Relaxed structures from a DFT study of the reaction Si-N + H2O → Si-OH + H-N of one molecule with one Si-N bond in silicon-rich hydrogenated amorphous silicon nitride (SiN:H) with 13% H (modelled as Si52N56H16)

They can include metastable forms, forms that only their symmetry keeps from distorting, and reference structures, such as a clean host or a free molecule. Many lattices were held, and may come from another functional. Learned potentials proposed many of the starting structures, and made any amorphous part.

A cell of the film with the gas or its products, at a minimum along the reaction's path (18 H, 56 N, 1 O and 52 Si atoms), relaxed in r2SCAN+rVV10:
127
Lattice="11.4863 -0.1544 0.0192 -0.1547 11.3908 0.1011 0.0189 0.1016 11.1727" pbc="T T T"
N 4.739 5.565 0.227
Si 7.339 6.885 0.164
Si 4.99 3.815 0.435
Si 2.054 3.223 0.545
H 7.614 5.523 0.643
N 8.899 10.437 0.751
N 1.462 1.627 0.93
Si 0.798 10.03 0.885
H 4.215 10.376 0.898
N 11.37 6.518 1.037
Si 4.691 7.117 1.087
Si 9.375 8.871 1.239
N 6.33 7.582 1.401
N 7.855 1.467 1.464
Si 10.381 5.197 1.7
N 11.034 8.996 1.671
Si 7.946 11.203 1.974
N 4.72 3.422 2.096
N 1.989 3.928 2.079
N 6.502 10.281 2.236
Si 4.834 10.78 2.184
Si 0.312 7.744 2.309
N 1.723 10.643 2.263
H 7.471 3.801 2.392
Si 1.751 0.932 2.573
H 8.18 5.374 2.563
Si 4.787 1.727 2.721
N 1.958 7.983 2.736
N 8.607 8.409 2.698
Si 6.899 8.639 2.672
Si 3.462 4.447 2.845
N 9.113 5.692 2.811
Si 7.722 2.429 2.866
Si 0.478 4.165 2.891
Si 3.353 6.862 2.893
H 8.715 11.188 3.23
N 3.207 1.414 3.52
Si 2.265 9.569 3.486
N 4.013 9.84 3.485
N 6.274 1.863 3.642
Si 9.287 7.153 3.714
N 11.01 7.182 3.772
N 0.484 1.021 3.862
N 9.122 2.324 3.869
Si 10.893 2.288 4.03
N 1.108 4.939 4.333
N 6.373 8.402 4.283
N 4 7.242 4.444
Si 4.753 8.798 4.632
H 8.908 2.842 4.729
H 6.6 5.831 4.725
Si 2.622 4.095 4.93
Si 0.385 6.393 4.894
N 1.365 9.877 5.036
Si 3.125 1.837 5.246
Si 0.845 0.053 5.305
Si 6.317 2.075 5.32
N 8.64 7.319 5.321
Si 6.932 7.135 5.363
H 6.819 3.438 5.648
N 10.932 2.798 5.711
N 1.607 7.259 5.677
H 7.285 1.092 5.865
N 4.743 1.718 5.905
Si 3.287 6.743 5.927
N 10.66 5.843 6.073
N 3.161 5.041 6.232
N 2.099 0.849 6.271
N 4.567 9.236 6.283
N 10.929 -0.081 6.426
Si 1.1 8.703 6.368
H 4.78 10.198 6.538
Si 11.211 4.308 6.641
Si 9.777 7.231 6.64
N 10.866 8.571 6.828
Si 10.742 1.579 6.897
N 6.345 7.146 7.014
Si 1.865 5.107 7.402
Si 4.731 7.874 7.393
Si 4.937 1.427 7.6
H 7.519 11.337 7.733
H 10.346 4.159 7.816
Si 10.73 10.032 7.812
H 8.419 4.356 7.889
Si 1.984 1.286 7.992
N 9.452 1.873 8.02
N 1.879 8.708 7.983
H 4.904 11.377 7.979
N 0.484 2.121 8.056
N 6.422 2.178 8.143
N 7.543 4.749 8.233
N 8.954 7.215 8.195
Si 7.875 1.222 8.349
N 3.519 2.067 8.285
Si 7.385 6.477 8.258
H 6.312 9.685 8.301
Si 2.263 7.064 8.572
O 5.583 9.17 8.693
N 2.102 4.221 8.854
N 4.915 4.517 8.905
N 3.978 7.187 8.912
Si 6.407 3.701 8.976
Si 1.211 9.897 9.088
Si 10.736 2.221 9.236
Si 3.554 3.486 9.218
N 9.522 9.919 9.154
N 1.851 0.159 9.363
H 5.987 8.552 9.36
Si 9.604 8.132 9.578
Si 4.958 6.072 9.731
N 6.566 6.824 9.757
N 1.185 6.427 9.859
N 8.052 0.943 10.035
N 10.946 3.73 10.01
Si 1.034 4.676 10.115
H 8.958 5.252 10.231
N 10.758 0.921 10.354
Si 9.245 11.216 10.393
Si 0.189 7.572 10.617
N 6.462 3.312 10.737
N 1.129 9.081 10.663
Si 0.883 0.643 10.835
N 3.603 3.191 10.905
Si 9.549 4.131 10.996
Si 7.866 2.33 11.112
N 8.757 7.959 11.092
H 4.115 8.126 11.247

A cell of the film after the reaction (18 H, 56 N, 1 O and 52 Si atoms), relaxed in r2SCAN+rVV10:
127
Lattice="11.4863 -0.1544 0.0192 -0.1547 11.3908 0.1011 0.0189 0.1016 11.1727" pbc="T T T"
Si 7.35 6.901 0.126
N 4.829 5.537 0.314
H 4.106 8.028 0.264
Si 2.06 3.239 0.547
Si 5.022 3.79 0.465
H 7.648 5.539 0.59
N 8.95 10.455 0.737
H 4.28 10.447 0.782
N 1.48 1.633 0.924
Si 0.835 10.025 0.859
N 11.391 6.518 1.026
Si 4.761 7.068 1.189
Si 9.414 8.883 1.214
N 6.387 7.577 1.401
N 7.879 1.483 1.451
N 11.076 8.987 1.645
Si 10.409 5.195 1.691
Si 7.984 11.219 1.949
N 4.746 3.39 2.117
N 2.019 3.935 2.086
Si 4.876 10.79 2.098
N 6.543 10.289 2.181
N 1.745 10.643 2.242
Si 0.351 7.735 2.296
H 7.479 3.806 2.422
H 8.205 5.405 2.539
Si 1.776 0.931 2.565
Si 6.963 8.656 2.63
Si 4.817 1.701 2.731
N 1.999 7.963 2.733
N 8.666 8.428 2.679
N 9.142 5.705 2.794
Si 7.745 2.425 2.866
Si 0.513 4.182 2.904
Si 3.496 4.423 2.861
Si 3.384 6.835 2.957
H 8.737 11.202 3.215
N 4.05 9.81 3.349
N 3.233 1.401 3.528
Si 2.301 9.565 3.451
N 6.308 1.83 3.646
Si 9.333 7.166 3.695
N 0.511 1.029 3.849
N 11.056 7.185 3.767
N 9.153 2.328 3.859
Si 10.922 2.297 4.022
N 6.422 8.392 4.215
N 1.158 4.955 4.346
N 4.034 7.273 4.495
Si 4.81 8.826 4.518
H 8.94 2.85 4.717
H 6.636 5.835 4.725
Si 0.43 6.41 4.903
Si 2.677 4.121 4.955
N 1.406 9.885 5.016
Si 0.88 0.061 5.291
Si 3.158 1.843 5.252
Si 6.343 2.089 5.321
Si 6.976 7.156 5.322
N 8.683 7.331 5.296
H 6.826 3.469 5.611
N 10.96 2.81 5.702
N 1.647 7.275 5.699
H 7.33 1.135 5.877
N 4.772 1.728 5.91
Si 3.333 6.811 6
N 10.7 5.859 6.079
N 4.639 9.406 6.095
N 2.126 0.856 6.266
N 3.226 5.091 6.25
H 5.006 10.329 6.316
N 10.959 -0.072 6.405
Si 1.125 8.726 6.361
Si 11.24 4.315 6.633
Si 9.798 7.246 6.635
N 10.891 8.586 6.817
Si 10.767 1.585 6.883
N 6.385 7.242 6.961
Si 4.879 8.166 7.273
Si 1.905 5.087 7.395
Si 4.964 1.427 7.61
H 7.521 11.35 7.721
H 10.388 4.167 7.817
H 8.382 4.418 7.831
Si 10.751 10.049 7.795
Si 2.009 1.29 7.985
N 9.475 1.872 8.003
N 0.508 2.122 8.045
N 1.898 8.701 7.986
H 4.946 11.385 7.998
N 6.444 2.212 8.134
N 7.518 4.808 8.205
Si 7.361 6.543 8.236
N 8.955 7.243 8.183
Si 7.888 1.227 8.331
N 3.538 2.085 8.283
Si 2.154 7.033 8.58
O 5.217 9.158 8.558
N 2.109 4.232 8.869
N 4.906 4.545 8.913
Si 6.414 3.733 8.962
Si 1.23 9.903 9.078
N 9.544 9.947 9.131
Si 10.75 2.204 9.22
Si 3.56 3.49 9.233
H 5.759 8.73 9.242
N 3.758 7.091 9.252
N 1.882 0.16 9.355
Si 9.595 8.175 9.556
N 6.528 6.843 9.741
H 3.848 7.984 9.742
Si 4.963 6.03 9.811
N 0.99 6.396 9.76
N 8.08 0.962 10.022
N 10.941 3.697 10.008
Si 0.996 4.669 10.101
H 9 5.264 10.206
N 10.788 0.913 10.339
Si 9.266 11.228 10.372
Si 0.138 7.588 10.603
N 1.164 9.059 10.643
N 6.472 3.315 10.724
Si 0.91 0.645 10.823
N 3.616 3.212 10.919
Si 9.556 4.133 10.986
Si 7.883 2.341 11.097
N 8.755 7.99 11.068

A cell of the film with the gas or its products, at a minimum along the reaction's path (18 H, 56 N, 1 O and 52 Si atoms), relaxed in r2SCAN+rVV10:
127
Lattice="11.4863 -0.1544 0.0192 -0.1547 11.3908 0.1011 0.0189 0.1016 11.1727" pbc="T T T"
Si 7.41 6.87 0.137
H 4.159 8.024 0.082
N 4.797 5.555 0.22
Si 5.064 3.807 0.419
Si 2.127 3.215 0.529
H 7.709 5.527 0.663
N 8.975 10.428 0.732
N 1.537 1.617 0.915
Si 0.87 10.019 0.865
H 4.29 10.366 0.882
N -0.043 6.661 1
Si 4.767 7.101 1.082
Si 9.446 8.858 1.217
N 7.93 1.458 1.44
N 6.402 7.575 1.379
N 11.107 8.984 1.649
Si 10.45 5.188 1.682
Si 8.021 11.194 1.953
N 4.796 3.411 2.08
N 2.063 3.92 2.063
N 6.577 10.271 2.215
N 1.797 10.63 2.245
Si 4.912 10.773 2.171
Si 0.386 7.732 2.291
H 7.547 3.792 2.379
Si 1.827 0.92 2.556
H 8.256 5.371 2.55
Si 4.863 1.718 2.701
N 2.034 7.968 2.721
N 8.681 8.397 2.679
Si 6.973 8.626 2.652
Si 7.801 2.418 2.843
Si 3.537 4.436 2.83
N 9.191 5.679 2.806
Si 0.55 4.156 2.872
Si 3.432 6.85 2.891
H 8.786 11.181 3.211
N 3.284 1.403 3.501
Si 2.34 9.554 3.465
N 4.085 9.834 3.469
N 6.352 1.845 3.616
Si 9.361 7.146 3.701
N 0.564 1.01 3.848
N 9.199 2.311 3.849
N 11.084 7.179 3.758
Si 10.97 2.277 4.013
N 1.179 4.933 4.314
N 6.448 8.386 4.261
N 4.076 7.239 4.439
Si 4.837 8.8 4.615
H 8.986 2.837 4.704
H 6.671 5.822 4.747
Si 2.689 4.091 4.911
Si 0.457 6.386 4.879
N 1.453 9.866 5.025
Si 3.196 1.838 5.223
Si 0.927 0.042 5.291
Si 6.402 2.062 5.291
N 8.714 7.317 5.309
Si 7.005 7.139 5.358
H 6.919 3.421 5.612
N 11.01 2.788 5.694
N 1.679 7.247 5.664
H 7.35 1.07 5.847
N 4.818 1.744 5.88
Si 3.362 6.737 5.925
N 10.731 5.835 6.057
N 3.233 5.03 6.216
N 2.191 0.831 6.257
N 4.711 9.265 6.263
Si 1.171 8.69 6.353
H 4.147 10.083 6.475
N 10.859 11.3 6.512
Si 11.282 4.3 6.625
Si 9.847 7.223 6.629
N 10.945 8.56 6.818
Si 10.819 1.57 6.881
N 6.404 7.181 7.005
Si 1.938 5.093 7.385
Si 4.802 7.882 7.401
Si 5.017 1.469 7.567
H 8.434 4.348 7.749
H 7.592 11.333 7.71
H 5.122 0.018 7.819
H 10.419 4.147 7.798
Si 10.806 10.023 7.798
Si 2.061 1.278 7.977
N 9.531 1.866 8.002
N 0.563 2.111 8.039
N 1.98 8.71 7.959
N 6.503 2.181 8.124
N 7.602 4.756 8.172
Si 7.445 6.491 8.246
N 9.023 7.214 8.179
Si 7.954 1.211 8.325
N 3.595 2.062 8.271
H 5.535 10.128 8.405
Si 2.341 7.048 8.556
O 5.533 9.194 8.7
N 2.173 4.211 8.841
N 4.981 4.505 8.892
N 4.047 7.17 8.92
Si 6.487 3.712 8.953
Si 1.284 9.889 9.07
N 9.611 9.917 9.142
Si 10.812 2.215 9.219
Si 3.626 3.48 9.209
N 1.935 0.148 9.347
Si 9.666 8.132 9.559
H 5.131 9.111 9.584
Si 5.041 6.055 9.724
N 1.249 6.42 9.835
N 6.651 6.738 9.755
N 8.125 0.937 10.014
N 11.019 3.724 9.993
Si 1.104 4.67 10.099
H 9.02 5.24 10.199
N 10.833 0.915 10.336
Si 9.318 11.208 10.374
Si 0.254 7.564 10.597
N 1.208 9.07 10.643
N 6.539 3.313 10.716
Si 0.955 0.635 10.819
N 3.677 3.176 10.893
Si 9.616 4.128 10.972
Si 7.941 2.325 11.09
N 8.828 7.95 11.074

A cell of the film with the gas or its products, at a minimum along the reaction's path (18 H, 56 N, 1 O and 52 Si atoms), relaxed in r2SCAN+rVV10:
127
Lattice="11.4863 -0.1544 0.0192 -0.1547 11.3908 0.1011 0.0189 0.1016 11.1727" pbc="T T T"
Si 7.416 6.887 0.143
N 4.783 5.576 0.198
Si 5.057 3.824 0.409
Si 2.127 3.22 0.524
H 7.707 5.549 0.685
N 8.966 10.439 0.734
N 1.533 1.627 0.914
Si 0.869 10.031 0.869
H 4.272 10.36 0.926
N -0.037 6.668 0.997
Si 4.762 7.122 1.06
Si 9.442 8.871 1.219
N 7.919 1.469 1.442
N 6.393 7.591 1.381
Si 10.444 5.202 1.678
N 11.102 8.997 1.651
Si 8.017 11.207 1.959
N 4.786 3.432 2.072
N 2.053 3.931 2.055
N 6.571 10.286 2.227
N 1.797 10.642 2.25
Si 4.904 10.784 2.203
Si 0.382 7.745 2.287
H 7.547 3.807 2.369
H 8.252 5.389 2.545
Si 1.819 0.932 2.556
Si 4.856 1.739 2.703
N 2.027 7.991 2.717
N 8.673 8.412 2.682
Si 6.964 8.64 2.657
Si 7.792 2.434 2.844
Si 3.524 4.453 2.822
N 9.187 5.693 2.805
Si 0.537 4.16 2.861
Si 3.418 6.873 2.858
H 8.785 11.195 3.214
N 3.276 1.415 3.497
Si 2.334 9.572 3.479
N 4.083 9.851 3.514
N 6.341 1.876 3.622
Si 9.358 7.161 3.697
N 0.553 1.019 3.847
N 11.08 7.188 3.751
N 9.19 2.322 3.85
Si 10.96 2.286 4.014
N 1.164 4.934 4.307
N 6.442 8.41 4.278
N 4.058 7.25 4.415
H 8.972 2.829 4.715
H 6.674 5.846 4.728
Si 4.826 8.797 4.654
Si 2.667 4.068 4.895
Si 0.436 6.384 4.87
N 1.434 9.872 5.027
Si 3.194 1.823 5.227
Si 0.912 0.051 5.294
Si 6.379 2.092 5.302
N 8.721 7.337 5.307
Si 7.021 7.15 5.358
H 6.866 3.462 5.624
N 11 2.798 5.697
N 1.659 7.246 5.659
H 7.36 1.12 5.84
N 4.809 1.721 5.884
Si 3.313 6.694 5.852
N 10.718 5.838 6.052
N 3.208 5.012 6.198
N 2.166 0.845 6.256
N 4.682 9.165 6.347
N 10.997 -0.079 6.413
Si 1.169 8.698 6.356
Si 11.272 4.309 6.63
Si 9.851 7.234 6.631
H 5.145 10.017 6.667
N 10.941 8.571 6.814
Si 10.81 1.58 6.887
N 6.434 7.133 7.019
Si 4.775 7.686 7.281
Si 1.935 5.104 7.391
Si 5.008 1.406 7.578
H 8.431 4.304 7.732
H 7.614 11.34 7.691
H 10.41 4.162 7.804
Si 10.808 10.033 7.798
Si 2.054 1.286 7.977
N 9.524 1.884 8.012
N 0.555 2.124 8.043
N 1.953 8.7 7.966
H 4.981 11.356 7.952
N 6.488 2.173 8.121
N 7.623 4.73 8.182
N 9.039 7.212 8.184
Si 7.946 1.213 8.316
N 3.592 2.061 8.265
Si 7.48 6.462 8.263
Si 2.361 7.074 8.56
N 2.172 4.215 8.836
Si 6.478 3.704 8.943
N 4.979 4.522 8.878
N 4.112 7.239 8.875
Si 1.288 9.898 9.069
N 9.625 9.924 9.15
Si 10.806 2.233 9.223
Si 3.628 3.481 9.195
N 1.919 0.161 9.351
Si 9.671 8.14 9.564
O 6.12 9.745 9.638
Si 5.066 6.077 9.708
N 1.287 6.434 9.846
N 6.68 6.716 9.759
N 8.107 0.93 10.013
N 11.018 3.746 9.993
Si 1.112 4.679 10.1
H 6.39 10.573 10.068
H 9.007 5.252 10.205
H 5.407 9.387 10.191
N 10.821 0.934 10.344
Si 9.317 11.214 10.374
Si 0.267 7.574 10.595
N 1.211 9.084 10.647
N 6.53 3.32 10.711
Si 0.946 0.645 10.819
N 3.676 3.187 10.883
Si 9.61 4.141 10.971
Si 7.932 2.332 11.087
N 8.842 7.952 11.083
H 4.175 8.14 11.228

A cell of the film after the reaction (18 H, 56 N, 1 O and 52 Si atoms), relaxed in r2SCAN+rVV10:
127
Lattice="11.4863 -0.1544 0.0192 -0.1547 11.3908 0.1011 0.0189 0.1016 11.1727" pbc="T T T"
Si 7.402 6.873 0.146
H 4.141 7.996 0.111
N 4.815 5.534 0.267
Si 5.076 3.791 0.448
Si 2.134 3.216 0.555
H 7.709 5.533 0.672
H 4.32 10.418 0.816
N 8.991 10.431 0.753
N 1.537 1.621 0.941
Si 0.866 10.02 0.879
N -0.059 6.662 1.024
Si 4.766 7.088 1.109
Si 9.453 8.857 1.229
N 6.4 7.572 1.397
N 7.945 1.46 1.466
Si 10.452 5.179 1.706
N 11.11 8.984 1.671
Si 8.035 11.197 1.969
N 4.804 3.403 2.112
N 2.076 3.924 2.09
Si 4.924 10.794 2.119
N 6.585 10.275 2.212
Si 0.376 7.729 2.311
N 1.787 10.636 2.26
H 7.545 3.787 2.417
Si 1.83 0.925 2.58
H 8.257 5.358 2.571
Si 6.992 8.631 2.64
Si 4.87 1.715 2.732
N 2.025 7.961 2.738
N 8.691 8.393 2.691
N 9.19 5.67 2.828
Si 7.807 2.412 2.873
Si 0.565 4.162 2.903
Si 3.55 4.428 2.861
Si 3.42 6.846 2.917
H 8.787 11.171 3.235
N 4.087 9.818 3.383
N 3.29 1.404 3.534
Si 2.335 9.551 3.46
N 6.36 1.83 3.645
Si 9.357 7.137 3.719
N 11.079 7.178 3.782
N 0.571 1.012 3.871
N 9.209 2.307 3.876
Si 10.979 2.281 4.039
N 1.199 4.946 4.341
N 6.472 8.393 4.259
N 4.049 7.293 4.478
Si 4.86 8.796 4.497
H 8.993 2.826 4.734
H 6.632 5.83 4.755
Si 0.457 6.389 4.904
Si 2.72 4.125 4.956
N 1.486 9.871 5.051
Si 0.943 0.051 5.313
Si 3.212 1.853 5.259
Si 6.405 2.06 5.323
N 8.701 7.302 5.326
Si 6.99 7.132 5.38
H 6.943 3.414 5.631
N 11.02 2.792 5.717
N 1.67 7.261 5.69
H 7.348 1.056 5.87
N 4.827 1.747 5.911
Si 3.355 6.811 5.982
N 10.734 5.835 6.083
N 4.798 9.43 6.141
N 3.267 5.095 6.247
N 2.2 0.838 6.28
N 11.023 -0.087 6.427
Si 1.153 8.695 6.382
H 3.959 9.978 6.361
H 5.592 10.037 6.368
Si 11.297 4.301 6.649
Si 9.838 7.22 6.65
N 10.929 8.567 6.831
Si 10.827 1.572 6.903
N 6.383 7.202 7.018
Si 1.952 5.103 7.409
Si 5.029 1.419 7.606
Si 4.812 7.947 7.55
H 7.616 11.322 7.732
H 10.442 4.149 7.829
H 8.437 4.371 7.774
Si 10.807 10.031 7.818
Si 2.071 1.279 8.004
N 9.538 1.863 8.023
N 1.971 8.704 7.984
H 5.005 11.371 7.958
N 0.571 2.112 8.061
N 6.517 2.176 8.141
N 7.595 4.767 8.19
N 9.009 7.221 8.195
Si 7.958 1.2 8.347
N 3.602 2.055 8.293
Si 7.425 6.503 8.262
O 5.243 9.248 8.517
Si 2.314 7.038 8.604
N 2.188 4.219 8.865
N 4.993 4.479 8.926
Si 6.498 3.699 8.971
N 3.999 7.068 8.964
Si 1.288 9.892 9.092
Si 10.816 2.211 9.238
Si 3.634 3.466 9.233
N 9.615 9.922 9.16
N 1.932 0.149 9.372
H 5.109 9.073 9.458
Si 9.656 8.139 9.573
Si 5.031 6.02 9.763
N 6.629 6.747 9.771
N 1.215 6.41 9.861
N 8.137 0.938 10.038
N 11.024 3.716 10.017
Si 1.105 4.662 10.12
H 9.031 5.24 10.224
N 10.839 0.915 10.358
Si 9.325 11.21 10.393
Si 0.232 7.564 10.618
N 6.551 3.304 10.743
N 1.196 9.066 10.66
Si 0.959 0.638 10.841
N 3.682 3.168 10.921
Si 9.622 4.121 10.994
Si 7.952 2.322 11.112
N 8.818 7.958 11.088

A cell of the film with the gas or its products, at a minimum along the reaction's path (18 H, 56 N, 1 O and 52 Si atoms), relaxed in r2SCAN+rVV10:
127
Lattice="10.9977 -0.0205 -0.093 -0.0211 11.4647 -0.0557 -0.0921 -0.0551 11.6884" pbc="T T T"
N 7.184 10.734 -0.057
Si 1.991 4.691 0.097
N 2.966 8.404 0.221
N 1.14 1.112 0.25
Si 5.14 3.718 0.295
Si 8.814 11.111 0.336
Si 5.811 11.356 0.794
N 8.807 1.334 0.897
Si 7.4 5.626 0.894
Si 8.778 8.16 0.948
Si 4.536 8.538 0.928
Si 7.743 2.733 0.96
N 8.622 4.26 1.049
H 4.404 2.695 1.077
Si 1.523 8.28 1.183
N 0.933 9.929 1.168
N 5.727 5.101 1.276
N 9.26 9.78 1.545
N 2.979 4.771 1.636
N 4.852 10.128 1.596
Si 1.046 1.528 1.925
N 7.982 6.932 1.982
N 0.717 3.276 2.077
Si 10.105 4.081 2.124
Si 4.405 5.733 2.18
N 4.306 7.479 2.308
Si 10.743 10.23 2.297
N 10.821 0.484 2.515
Si 9.364 1.299 2.548
N 6.843 2.584 2.5
Si 6.571 0.906 2.843
N 1.598 7.694 2.787
Si 2.136 3.909 2.925
N 10.238 5.63 2.858
Si 4.215 10.885 3.047
N 9.45 2.899 3.18
N 8.173 0.436 3.382
Si 8.656 6.19 3.425
Si 3.142 8.056 3.543
Si 2.662 1.096 3.56
Si 0.644 6.44 3.639
H -0.019 9.588 3.669
Si 7.86 3.259 3.758
N 7.5 4.927 3.89
N 4.543 5.389 3.857
N 3.002 2.769 4.024
N 1.713 5.155 3.988
N 3.5 9.64 4.003
N 5.458 0.311 4.058
H 6.654 8.277 4.486
Si 5.978 5.098 4.763
Si 3.123 5.636 4.816
N 8.92 7.121 4.878
Si 8.389 0.739 5.045
N 2.242 0.293 5.103
N 2.939 7.28 5.086
N 7.87 2.393 5.262
H 10.824 8.818 5.257
H 9.799 0.601 5.425
Si 10.607 7.375 5.356
N 5.483 3.59 5.481
Si 3.037 10.292 5.549
Si 3.771 3.178 5.593
Si 7.371 7.576 5.58
H 9.415 9.703 5.735
N 7.358 11.024 5.699
Si 5.768 0.079 5.779
H 10.905 10.665 5.947
H 10.116 3.63 5.95
N 6.405 6.223 6.032
H 0.632 2.102 6.149
N 3.208 4.707 6.191
Si 6.692 2.841 6.423
N 4.497 10.597 6.435
Si 1.783 1.24 6.496
O 10.07 4.455 6.458
Si 2.214 7.616 6.615
N 2.047 9.322 6.614
Si 8.347 10.063 6.639
H -0.008 4.748 6.709
N 6.006 1.392 6.909
N 3.205 2.146 6.89
N 0.573 7.028 6.944
N 7.578 8.559 6.969
Si 0.62 10.191 7.203
Si 3.909 5.281 7.647
Si 6.234 5.515 7.641
N 7.1 3.981 7.668
N 1.405 0.171 7.819
N 3.261 6.896 7.782
H 8.091 4.047 7.917
N 8.815 11.022 8.006
Si 4.555 10.481 8.212
H 8.19 0.314 8.277
N 10.632 9.242 8.252
Si -0.009 7.557 8.527
Si 6.881 8.305 8.489
Si 5.584 1.113 8.559
Si 3.629 2.428 8.59
H 9.758 6.76 8.7
N 5.218 8.895 8.657
N 3.462 4.111 8.857
N 6.786 6.631 8.915
Si 3.982 7.729 9.103
Si 2.465 11.384 9.101
Si 9.379 10.006 9.264
H 6.776 1.258 9.434
N 7.943 9.017 9.647
N 2.645 1.578 9.733
H 0.207 2.597 9.958
N 0.986 7.469 9.96
N 4.477 6.329 10.115
N 1.737 10.308 10.235
Si 2.288 8.638 10.3
Si 3.706 4.815 10.417
H 6.762 2.916 10.456
Si 6.12 6.561 10.615
H 9.182 6.975 10.71
Si 1.43 2.33 10.781
N 9.927 10.747 10.752
Si 7.196 9.021 11.227
N 6.486 2.863 11.431
N 5.733 8.139 11.448
Si 0.628 10.873 11.429
Si 0.406 6.737 11.481
H 4.877 0.542 11.554
N 9.722 7.113 11.569

A cell of the film with the gas or its products, at a minimum along the reaction's path (18 H, 56 N, 1 O and 52 Si atoms), relaxed in r2SCAN+rVV10:
127
Lattice="10.9977 -0.0205 -0.093 -0.0211 11.4647 -0.0557 -0.0921 -0.0551 11.6884" pbc="T T T"
N 7.206 10.729 -0.068
Si 2.006 4.666 0.126
N 1.163 1.103 0.277
Si 5.132 3.674 0.308
N 2.998 8.409 0.319
Si 8.838 11.089 0.335
Si 7.388 5.557 0.778
Si 5.847 11.34 0.813
N 8.833 1.315 0.893
Si 8.811 8.133 0.854
Si 7.768 2.711 0.968
N 8.641 4.243 1.028
Si 4.587 8.515 0.978
H 4.401 2.653 1.099
N 0.941 9.909 1.217
N 5.731 5.064 1.263
Si 1.54 8.263 1.278
N 9.267 9.737 1.551
N 4.919 10.104 1.637
N 2.994 4.754 1.656
N 7.942 6.881 1.765
Si 1.063 1.534 1.948
N 0.724 3.295 2.101
Si 10.102 4.132 2.152
Si 4.424 5.704 2.188
Si 10.736 10.215 2.331
N 4.324 7.45 2.354
N 10.842 0.474 2.529
Si 9.394 1.305 2.54
N 6.878 2.575 2.515
Si 6.612 0.897 2.861
Si 2.144 3.912 2.949
N 10.157 5.706 2.921
N 1.566 7.712 2.916
Si 4.261 10.876 3.073
N 9.473 2.907 3.169
Si 8.469 6.265 3.29
N 8.22 0.425 3.379
Si 2.692 1.096 3.581
Si 3.163 8.045 3.59
H 10.92 9.568 3.638
Si 7.899 3.256 3.772
Si 0.58 6.451 3.782
H 8.279 8.472 3.81
N 7.512 4.926 3.909
N 4.551 5.331 3.857
N 1.714 5.16 4.009
N 3.53 9.639 4.02
N 5.512 0.29 4.083
N 3.009 2.769 4.056
N 8.198 7.593 4.332
Si 5.979 5.056 4.769
Si 3.146 5.615 4.829
H 5.868 8.521 4.877
Si 8.459 0.726 5.041
N 2.279 0.288 5.127
N 3.023 7.259 5.12
N 7.905 2.364 5.256
H 9.873 0.572 5.407
N 5.514 3.548 5.502
Si 6.94 7.735 5.521
Si 3.797 3.164 5.62
Si 3.093 10.298 5.566
H 9.501 9.461 5.746
N 7.456 10.976 5.68
Si 5.855 0.04 5.797
H 0.224 4.133 5.852
Si 10.736 6.322 5.918
N 6.361 6.204 6.019
H -0.037 10.541 6.035
O 10.51 4.693 6.064
H 0.663 2.09 6.187
N 3.249 4.701 6.215
H 9.415 6.814 6.317
Si 6.747 2.813 6.426
Si 1.815 1.224 6.525
N 4.556 10.59 6.458
N 2.119 9.313 6.624
Si 8.425 9.957 6.599
Si 2.375 7.627 6.666
N 6.102 1.35 6.933
N 3.243 2.127 6.916
N 7.493 8.558 6.93
N 0.853 6.987 7.155
Si 0.678 10.14 7.232
N 7.172 3.985 7.636
Si 6.276 5.501 7.638
Si 3.974 5.266 7.673
N 1.429 0.144 7.839
N 3.462 6.925 7.794
H 8.143 4.016 7.949
N 8.937 10.941 7.942
H 8.311 0.245 8.168
Si 4.59 10.492 8.242
N 10.736 9.19 8.315
Si 6.896 8.318 8.48
Si 5.63 1.112 8.576
Si 3.663 2.426 8.611
Si 0.145 7.533 8.642
N 5.259 8.932 8.729
H 9.927 6.695 8.765
N 3.473 4.108 8.874
N 6.794 6.64 8.904
Si 2.495 11.374 9.128
Si 4.053 7.736 9.171
Si 9.447 9.969 9.261
H 6.821 1.245 9.456
N 7.979 9.024 9.613
N 2.676 1.57 9.75
H 0.232 2.571 9.972
N 1.105 7.458 10.072
N 4.496 6.307 10.166
N 1.795 10.306 10.29
Si 3.714 4.798 10.44
Si 2.367 8.644 10.39
H 6.733 2.799 10.469
Si 6.143 6.536 10.6
H 9.275 6.911 10.671
Si 1.453 2.314 10.799
N 9.963 10.721 10.763
Si 7.216 9.023 11.187
N 6.497 2.844 11.454
N 9.797 7.107 11.531
N 5.77 8.117 11.463
Si 0.66 10.856 11.469
H 4.887 0.512 11.585
Si 0.477 6.709 11.55
